Relaxed crystal structures

NbV2O7 (Pa-3), relaxed in r2SCAN:
{"group": "Pa-3", "cell": {"a": 8.745}, "sites": [["Nb", "4a", 0, 0, 0], ["V", "8c", 0.384, 0.384, 0.384], ["O", "4b", 0.5, 0.5, 0.5], ["O", "24d", 0.0631, 0.697, 0.4078]]}

Ti4VO5 (C2/m), relaxed in r2SCAN:
{"group": "C2/m", "cell": {"a": 9.303, "b": 4.095, "c": 5.849, "beta": 107.46}, "sites": [["V", "2c", 0, 0, 0.5], ["Ti", "4i", 0.3427, 0, 0.1799], ["Ti", "4i", 0.3566, 0, 0.6688], ["O", "4i", 0.1757, 0, 0.3486], ["O", "4i", 0.1788, 0, 0.8294], ["O", "2b", 0, 0.5, 0]]}

FeNb2O3 (P4/mmm), relaxed in r2SCAN:
{"group": "P4/mmm", "cell": {"a": 4.19, "c": 4.042}, "sites": [["Fe", "1c", 0.5, 0.5, 0], ["Nb", "2e", 0, 0.5, 0.5], ["O", "2f", 0, 0.5, 0], ["O", "1b", 0, 0, 0.5]]}

MnNb2O3 (P4/mmm), relaxed in SCAN:
{"group": "P4/mmm", "cell": {"a": 4.178, "c": 4.065}, "sites": [["Mn", "1c", 0.5, 0.5, 0], ["Nb", "2e", 0, 0.5, 0.5], ["O", "2f", 0, 0.5, 0], ["O", "1b", 0, 0, 0.5]]}

Ti3VO5 (Cm), relaxed in r2SCAN:
{"group": "Cm", "cell": {"a": 9.364, "b": 4.16, "c": 6.58, "beta": 134.83}, "sites": [["V", "2a", 0.2, 0, 0.8], ["Ti", "2a", 0.77, 0, 0.1578], ["Ti", "2a", 0.3733, 0, 0.5819], ["Ti", "2a", 0.5924, 0, 0.3708], ["O", "2a", 0.2972, 0, 0.1948], ["O", "2a", 0.6659, 0, 0.7524], ["O", "2a", 0.0763, 0, 0.3813], ["O", "2a", 0.8914, 0, 0.5771], ["O", "2a", 0.4888, 0, -0.0174]]}

Cr2Nb13O15 (C2/m), relaxed in r2SCAN:
{"group": "C2/m", "cell": {"a": 10.262, "b": 5.902, "c": 12.546, "beta": 105.78}, "sites": [["Cr", "4i", 0.3998, 0, 0.1987], ["Nb", "2a", 0, 0, 0], ["Nb", "4i", 0.8019, 0, 0.3986], ["Nb", "4e", 0.25, 0.25, 0], ["Nb", "8j", 0.1499, 0.2495, 0.1988], ["Nb", "8j", 0.548, 0.2527, 0.3997], ["O", "8j", 0.9491, 0.2555, 0.1018], ["O", "8j", 0.351, 0.2432, 0.2969], ["O", "4f", 0.25, 0.25, 0.5], ["O", "4i", 0.7011, 0, 0.1001], ["O", "4i", 0.0996, 0, 0.2991], ["O", "2d", 0, 0.5, 0.5]]}
